Relaxed structures from a DFT study of the ligand transfer F* + SiCl4 → Cl* + SiFCl3, which hands Cl to a top Hf atom (originally bonded to 5 F and 3 O; already with 2 Cl in place of as many F; already 2.8 Å from its original site) on fluorinated monoclinic HfO2(-111), with 18.3 F per nm²

They can include metastable forms and reference structures, such as a clean host or a free molecule. Learned potentials proposed many of the starting structures, and made any amorphous part.

A slab (Cl6F46Hf36O48Si), relaxed in r2SCAN+rVV10 with the first 48 atoms held:
137
Lattice="11.8704 0 0 -4.9449 11.0328 0 0 0 27.5" pbc="T T F"
F 9.338 1.95 6.002
F 3.736 5.632 6
F -1.868 9.308 6
F 6.496 1.331 6.55
F 0.893 5.012 6.549
F 7.156 8.689 6.55
F 2.478 2.904 6.79
F 8.741 6.584 6.793
F 3.136 10.257 6.793
F -0.059 2.375 6.91
F 6.208 6.051 6.912
F 0.603 9.726 6.913
F 7.902 3.656 7.112
F 2.297 7.333 7.113
F -3.308 11.009 7.113
F 10.588 0.273 7.436
F 4.982 3.952 7.436
F -0.624 7.63 7.437
O 4.238 0.622 7.831
Hf 9.644 2.478 7.787
O -1.368 4.301 7.831
Hf 4.039 6.155 7.787
O 4.898 7.978 7.832
Hf -1.566 9.832 7.786
Hf 6.326 0.195 8.047
Hf 0.721 3.875 8.045
Hf 6.986 7.552 8.046
Hf 3.796 2.488 8.232
Hf -1.809 6.166 8.234
Hf 4.457 9.844 8.233
F 8.348 0.873 8.5
F 2.743 4.551 8.499
F -2.862 8.229 8.502
Hf 0.484 0.349 8.714
Hf 6.749 4.027 8.713
Hf 1.143 7.705 8.713
F 1.806 2.053 8.871
O 5.873 2.157 8.941
F 8.072 5.729 8.873
O 0.267 5.835 8.941
F 2.467 9.407 8.875
O 6.533 9.512 8.942
O -0.677 2.062 9.205
O 5.588 5.74 9.205
O -0.017 9.419 9.206
O 8.494 3.226 9.455
O 2.889 6.904 9.455
O -2.716 10.583 9.456
O 3.788 2.914 10.19
O -1.789 6.577 10.168
O 4.485 10.285 10.166
O 6.586 0.215 10.477
O 0.992 3.85 10.496
O 7.283 7.574 10.478
O 0.213 0.254 10.804
O 6.482 3.937 10.824
O 0.861 7.609 10.816
Hf 5.465 1.999 11.111
Hf -0.071 5.645 11.103
Hf 6.147 9.324 11.092
Hf -0.287 2.3 11.245
O 4.873 7.771 11.178
O 4.196 0.427 11.274
O -1.378 4.083 11.337
Hf 5.971 5.998 11.292
Hf 0.37 9.673 11.313
Hf 8.536 3.498 11.524
Hf 2.927 7.139 11.517
Hf -2.674 10.857 11.495
O 9.629 1.691 11.57
O 4.047 5.352 11.557
O -1.582 9.049 11.553
Hf 8.346 0.102 11.692
Hf -2.846 7.465 11.694
Hf 2.751 3.791 11.81
O 8.038 5.56 11.985
O 2.402 9.222 11.959
O 1.728 1.834 12.056
O 7.211 1.892 12.323
O 1.668 5.578 12.285
O -3.969 9.27 12.349
O -1.182 6.527 12.619
O 4.437 2.851 12.707
O 5.13 10.191 12.655
F -0.298 2.436 13.333
O 6.014 6.324 13.345
O 0.456 10.01 13.375
O 3.454 7.571 13.505
O 8.574 3.669 13.604
O -2.313 10.92 13.623
O 3.072 11.005 13.81
O -3.226 7.316 13.873
O 2.282 3.589 13.975
F 0.844 7.421 13.96
Hf 7.72 5.448 14.1
Hf 2.197 9.101 14.092
Hf 1.395 1.625 14.236
F 6.298 3.773 14.333
F -0.059 4.948 14.275
Hf 7.675 1.99 14.445
O -4.759 11.013 14.368
Hf -3.492 9.345 14.46
F 5.606 1.357 14.615
Hf -1.162 6.809 14.582
Hf 5.156 10.756 14.608
Hf 4.309 3.313 14.738
F 6.319 8.68 14.759
O 3.909 5.252 14.883
O -1.48 8.747 14.95
O 9.614 1.601 14.965
Hf 1.792 5.471 14.979
Hf 4.811 7.032 15.004
Hf -0.661 10.618 15.104
F 3.246 1.622 15.282
F 9.373 5.542 15.444
F 3.965 9.231 15.362
F 6.607 5.967 15.706
F 2.596 7.218 15.743
F 1.09 9.538 15.729
F 0.655 2.177 15.892
F -2.754 10.558 15.973
F 0.16 6.471 16.097
F 7.595 0.833 16.232
F 8.026 3.175 16.207
F 4.994 3.183 16.509
F 1.92 4.472 16.554
F 10.333 0.035 16.749
F 4.578 0.126 16.893
F 4.933 7.391 16.87
Hf 9.308 1.793 17.121
Cl 7.917 8.144 17.126
Cl -1.179 3.513 17.827
Cl -0.946 8.481 18.432
Si -2.884 8.892 18.759
Cl -3.251 10.848 18.972
Cl 8.437 1.103 19.154
Cl 8.286 7.852 20.327

A slab (Cl6F46Hf36O48Si), relaxed in r2SCAN+rVV10 with the first 48 atoms held:
137
Lattice="11.8704 0 0 -4.9449 11.0328 0 0 0 27.5" pbc="T T F"
F 9.338 1.95 6.002
F 3.736 5.632 6
F -1.868 9.308 6
F 6.496 1.331 6.55
F 0.893 5.012 6.549
F 7.156 8.689 6.55
F 2.478 2.904 6.79
F 8.741 6.584 6.793
F 3.136 10.257 6.793
F -0.059 2.375 6.91
F 6.208 6.051 6.912
F 0.603 9.726 6.913
F 7.902 3.656 7.112
F 2.297 7.333 7.113
F -3.308 11.009 7.113
F 10.588 0.273 7.436
F 4.982 3.952 7.436
F -0.624 7.63 7.437
O 4.238 0.622 7.831
Hf 9.644 2.478 7.787
O -1.368 4.301 7.831
Hf 4.039 6.155 7.787
O 4.898 7.978 7.832
Hf -1.566 9.832 7.786
Hf 6.326 0.195 8.047
Hf 0.721 3.875 8.045
Hf 6.986 7.552 8.046
Hf 3.796 2.488 8.232
Hf -1.809 6.166 8.234
Hf 4.457 9.844 8.233
F 8.348 0.873 8.5
F 2.743 4.551 8.499
F -2.862 8.229 8.502
Hf 0.484 0.349 8.714
Hf 6.749 4.027 8.713
Hf 1.143 7.705 8.713
F 1.806 2.053 8.871
O 5.873 2.157 8.941
F 8.072 5.729 8.873
O 0.267 5.835 8.941
F 2.467 9.407 8.875
O 6.533 9.512 8.942
O -0.677 2.062 9.205
O 5.588 5.74 9.205
O -0.017 9.419 9.206
O 8.494 3.226 9.455
O 2.889 6.904 9.455
O -2.716 10.583 9.456
O 3.785 2.9 10.199
O -1.781 6.592 10.162
O 4.48 10.289 10.161
O 6.58 0.215 10.48
O 0.996 3.841 10.503
O 7.276 7.561 10.461
O 0.218 0.267 10.794
O 6.481 3.932 10.826
O 0.866 7.614 10.814
Hf 5.465 1.998 11.124
Hf -0.07 5.646 11.106
Hf 6.141 9.324 11.084
Hf -0.287 2.302 11.24
O 4.882 7.764 11.195
O 4.196 0.424 11.325
O -1.382 4.09 11.318
Hf 5.977 5.991 11.294
Hf 0.389 9.667 11.299
Hf 8.535 3.5 11.522
O 4.047 5.342 11.547
Hf 2.932 7.134 11.518
Hf -2.678 10.846 11.49
O 9.629 1.699 11.568
O -1.572 9.06 11.576
Hf 8.354 0.106 11.702
Hf -2.849 7.468 11.676
Hf 2.756 3.796 11.82
O 8.046 5.564 11.976
O 2.43 9.214 11.956
O 1.739 1.819 12.078
O 7.208 1.889 12.335
O 1.669 5.582 12.265
O -3.972 9.279 12.279
O -1.176 6.537 12.617
O 5.132 10.214 12.64
O 4.441 2.852 12.737
F -0.295 2.505 13.318
O 0.499 9.981 13.347
O 5.999 6.249 13.35
O 3.468 7.547 13.512
O 8.569 3.674 13.599
O -3.232 7.316 13.844
O -2.331 10.923 13.776
O 3.081 11.004 13.821
O 2.286 3.617 13.995
F 0.844 7.447 13.965
Hf 7.723 5.447 14.104
Hf 2.237 9.084 14.096
Hf 1.375 1.669 14.228
O 0.197 0.011 14.334
F -0.041 4.986 14.293
F 6.304 3.769 14.418
Hf 7.704 1.997 14.464
Hf -3.534 9.302 14.452
Hf -1.159 6.85 14.578
F 6.25 8.653 14.607
Hf 5.173 10.763 14.611
F 5.609 1.347 14.661
Hf 4.297 3.32 14.773
O 9.638 1.616 14.94
O -1.504 8.797 14.944
O 3.908 5.255 14.961
Hf 4.835 7.037 15.025
Hf -0.599 10.626 15.003
Hf 1.788 5.485 15.053
F 3.209 1.618 15.335
F -2.478 5.571 15.429
F 3.981 9.233 15.372
F 6.674 6.072 15.717
F 2.571 7.266 15.743
F 1.148 9.66 15.725
F 0.611 2.217 15.875
F 0.151 6.515 16.11
F 8.076 3.201 16.203
F 7.63 0.873 16.255
F -3.787 9.373 16.328
F 4.953 3.12 16.548
F 1.894 4.48 16.619
F 10.346 0.056 16.724
F 4.904 7.369 16.889
F -0.904 10.77 16.858
Hf 9.377 1.834 17.128
Cl -1.168 3.607 17.797
Cl 1.208 0.719 18.596
Cl 6.346 9.022 19.143
Cl 8.522 1.17 19.165
Cl -2.223 8.852 19.185
Si -3.828 10.003 19.625
Cl -3.821 10.421 21.603

A slab (Cl6F46Hf36O48Si), relaxed in r2SCAN+rVV10 with the first 48 atoms held:
137
Lattice="11.8704 0 0 -4.9449 11.0328 0 0 0 27.5" pbc="T T F"
F 9.338 1.95 6.002
F 3.736 5.632 6
F -1.868 9.308 6
F 6.496 1.331 6.55
F 0.893 5.012 6.549
F 7.156 8.689 6.55
F 2.478 2.904 6.79
F 8.741 6.584 6.793
F 3.136 10.257 6.793
F -0.059 2.375 6.91
F 6.208 6.051 6.912
F 0.603 9.726 6.913
F 7.902 3.656 7.112
F 2.297 7.333 7.113
F -3.308 11.009 7.113
F 10.588 0.273 7.436
F 4.982 3.952 7.436
F -0.624 7.63 7.437
O 4.238 0.622 7.831
Hf 9.644 2.478 7.787
O -1.368 4.301 7.831
Hf 4.039 6.155 7.787
O 4.898 7.978 7.832
Hf -1.566 9.832 7.786
Hf 6.326 0.195 8.047
Hf 0.721 3.875 8.045
Hf 6.986 7.552 8.046
Hf 3.796 2.488 8.232
Hf -1.809 6.166 8.234
Hf 4.457 9.844 8.233
F 8.348 0.873 8.5
F 2.743 4.551 8.499
F -2.862 8.229 8.502
Hf 0.484 0.349 8.714
Hf 6.749 4.027 8.713
Hf 1.143 7.705 8.713
F 1.806 2.053 8.871
O 5.873 2.157 8.941
F 8.072 5.729 8.873
O 0.267 5.835 8.941
F 2.467 9.407 8.875
O 6.533 9.512 8.942
O -0.677 2.062 9.205
O 5.588 5.74 9.205
O -0.017 9.419 9.206
O 8.494 3.226 9.455
O 2.889 6.904 9.455
O -2.716 10.583 9.456
O 3.786 2.9 10.199
O -1.78 6.592 10.162
O 4.481 10.292 10.16
O 6.58 0.216 10.479
O 0.998 3.844 10.506
O 7.274 7.56 10.459
O 0.216 0.267 10.794
O 6.48 3.932 10.826
O 0.867 7.613 10.815
Hf 5.466 1.998 11.123
Hf -0.071 5.647 11.107
Hf 6.141 9.323 11.083
Hf -0.285 2.301 11.243
O 4.879 7.764 11.192
O 4.196 0.425 11.324
O -1.381 4.09 11.316
Hf 5.976 5.991 11.293
Hf 0.387 9.668 11.301
Hf 8.536 3.502 11.522
O 4.044 5.342 11.546
Hf 2.932 7.134 11.518
Hf -2.679 10.848 11.489
O 9.633 1.699 11.574
O -1.572 9.06 11.577
Hf 8.354 0.107 11.7
Hf -2.85 7.47 11.675
Hf 2.755 3.792 11.819
O 8.046 5.564 11.974
O 2.429 9.216 11.956
O 1.741 1.817 12.073
O 7.211 1.891 12.333
O 1.668 5.581 12.281
O -3.971 9.28 12.275
O -1.179 6.539 12.616
O 5.125 10.205 12.636
O 4.443 2.851 12.736
F -0.282 2.515 13.324
O 6 6.259 13.347
O 0.496 9.984 13.349
O 3.46 7.543 13.511
O 8.574 3.678 13.597
O -3.235 7.319 13.843
O -2.33 10.93 13.78
O 3.082 11.009 13.819
O 2.287 3.61 13.989
F 0.843 7.451 13.957
Hf 7.722 5.449 14.101
Hf 2.235 9.09 14.094
Hf 1.379 1.667 14.237
O 0.193 0.012 14.307
F -0.051 4.987 14.288
F 6.306 3.77 14.398
Hf 7.708 2 14.462
Hf -3.535 9.306 14.452
Hf -1.163 6.851 14.577
F 6.253 8.656 14.612
Hf 5.173 10.766 14.604
F 5.616 1.346 14.665
Hf 4.301 3.324 14.767
O 9.647 1.621 14.932
O 3.912 5.258 14.947
O -1.504 8.8 14.937
Hf 1.792 5.505 15.005
Hf 4.834 7.041 15.027
Hf -0.6 10.631 15.011
F 3.226 1.621 15.34
F -2.484 5.577 15.43
F 3.981 9.232 15.362
F 6.668 6.063 15.714
F 2.577 7.269 15.742
F 1.149 9.67 15.727
F 0.64 2.143 15.915
F 0.156 6.528 16.094
F 8.082 3.207 16.197
F 7.644 0.88 16.254
F -3.781 9.41 16.327
F 4.988 3.144 16.535
F 1.873 4.494 16.57
F 10.327 0.043 16.715
F 4.92 7.387 16.885
F -0.937 10.741 16.865
Hf 9.395 1.849 17.118
Cl -1.15 3.639 17.74
Cl 3.051 2.454 18.844
Cl 0.54 0.316 18.916
Cl 8.514 1.246 19.162
Si 1.725 1.519 20.043
Cl 0.579 2.877 21.004
Cl 2.71 0.382 21.391

A slab (Cl3F45Hf36O48), relaxed in r2SCAN+rVV10 with the first 48 atoms held:
132
Lattice="11.8704 0 0 -4.9449 11.0328 0 0 0 27.5" pbc="T T F"
F 9.338 1.95 6.002
F 3.736 5.632 6
F -1.868 9.308 6
F 6.496 1.331 6.55
F 0.893 5.012 6.549
F 7.156 8.689 6.55
F 2.478 2.904 6.79
F 8.741 6.584 6.793
F 3.136 10.257 6.793
F -0.059 2.375 6.91
F 6.208 6.051 6.912
F 0.603 9.726 6.913
F 7.902 3.656 7.112
F 2.297 7.333 7.113
F -3.308 11.009 7.113
F 10.588 0.273 7.436
F 4.982 3.952 7.436
F -0.624 7.63 7.437
O 4.238 0.622 7.831
Hf 9.644 2.478 7.787
O -1.368 4.301 7.831
Hf 4.039 6.155 7.787
O 4.898 7.978 7.832
Hf -1.566 9.832 7.786
Hf 6.326 0.195 8.047
Hf 0.721 3.875 8.045
Hf 6.986 7.552 8.046
Hf 3.796 2.488 8.232
Hf -1.809 6.166 8.234
Hf 4.457 9.844 8.233
F 8.348 0.873 8.5
F 2.743 4.551 8.499
F -2.862 8.229 8.502
Hf 0.484 0.349 8.714
Hf 6.749 4.027 8.713
Hf 1.143 7.705 8.713
F 1.806 2.053 8.871
O 5.873 2.157 8.941
F 8.072 5.729 8.873
O 0.267 5.835 8.941
F 2.467 9.407 8.875
O 6.533 9.512 8.942
O -0.677 2.062 9.205
O 5.588 5.74 9.205
O -0.017 9.419 9.206
O 8.494 3.226 9.455
O 2.889 6.904 9.455
O -2.716 10.583 9.456
O 3.792 2.927 10.193
O -1.78 6.583 10.162
O 4.475 10.301 10.164
O 6.597 0.215 10.475
O 1.003 3.852 10.513
O 7.275 7.559 10.462
O 0.213 0.266 10.795
O 6.475 3.936 10.824
O 0.88 7.619 10.813
Hf 5.47 1.993 11.123
Hf -0.07 5.649 11.103
Hf 6.156 9.326 11.088
O 4.194 0.42 11.226
O 4.869 7.776 11.172
Hf -0.294 2.304 11.25
O -1.379 4.085 11.325
Hf 5.978 6.003 11.294
Hf 0.376 9.679 11.269
Hf 8.525 3.502 11.518
Hf 2.935 7.154 11.529
Hf -2.685 10.838 11.486
O 9.636 1.703 11.604
O 4.048 5.355 11.585
O -1.56 9.053 11.555
Hf 8.348 0.113 11.716
Hf -2.853 7.483 11.687
Hf 2.757 3.794 11.809
O 8.037 5.549 11.984
O 2.386 9.245 12.011
O 1.71 1.834 12.076
O 7.225 1.905 12.327
O 1.672 5.593 12.31
O -3.954 9.271 12.295
O -1.171 6.532 12.6
O 5.118 10.211 12.62
O 4.395 2.776 12.72
O 6.029 6.371 13.33
O 0.464 10.1 13.342
F -0.288 2.449 13.362
O 3.467 7.626 13.518
O 8.649 3.69 13.63
O -2.232 11.004 13.584
O -3.206 7.329 13.815
F 0.829 7.508 13.919
O 3.101 11.027 13.891
O 2.289 3.593 13.994
F 6.253 3.852 14.133
Hf 7.713 5.478 14.107
Hf 2.211 9.122 14.137
Hf 1.444 1.623 14.188
O -4.676 11.019 14.242
F -0.067 4.976 14.266
Hf 7.851 2.07 14.509
Hf -1.177 6.834 14.553
F 6.22 8.701 14.563
Hf -3.498 9.298 14.601
Hf 5.209 10.708 14.588
Hf 4.343 3.389 14.736
F 5.718 1.369 14.802
O -1.396 8.801 14.831
O 3.882 5.312 14.864
Hf -0.658 10.681 14.878
Hf 1.779 5.517 14.957
Hf 4.842 7.076 15.013
O 9.668 1.502 15.216
F 3.303 1.652 15.313
F 9.345 5.597 15.43
F 3.947 9.261 15.413
F 6.577 5.962 15.697
F 2.522 7.311 15.714
F 1.044 9.821 15.775
F 0.478 2.049 15.911
F -2.52 10.608 15.996
F 7.527 3.011 16.121
F 0.158 6.531 16.06
F 8.065 8.374 16.229
F 1.849 4.469 16.505
F 5.988 10.678 16.488
F 4.852 3.271 16.554
F 4.898 7.385 16.875
Hf 10.635 1.642 17.272
Cl -1.444 3.929 17.594
Cl 8.611 0.836 18.135
Cl 0.289 1.101 18.929
